Relaxed crystal structures

Gd2Si2O7 (P21/c), relaxed in BEEF-vdW:
{"group": "P2_1/c", "cell": {"a": 6.648, "b": 6.768, "c": 12.817, "beta": 108.54}, "sites": [["Gd", "4e", 0.0283, 0.1108, 0.3628], ["Gd", "4e", 0.3431, 0.1683, 0.1511], ["Si", "4e", 0.2109, 0.5829, 0.3895], ["Si", "4e", 0.3967, 0.6706, 0.0857], ["O", "4e", 0.0025, 0.7243, 0.3329], ["O", "4e", 0.1629, 0.1035, 0.957], ["O", "4e", 0.2257, 0.0149, 0.5503], ["O", "4e", 0.2863, 0.6716, 0.6468], ["O", "4e", 0.2998, 0.5203, 0.2897], ["O", "4e", 0.3725, 0.0941, 0.3386], ["O", "4e", 0.4063, 0.7223, 0.47]]}
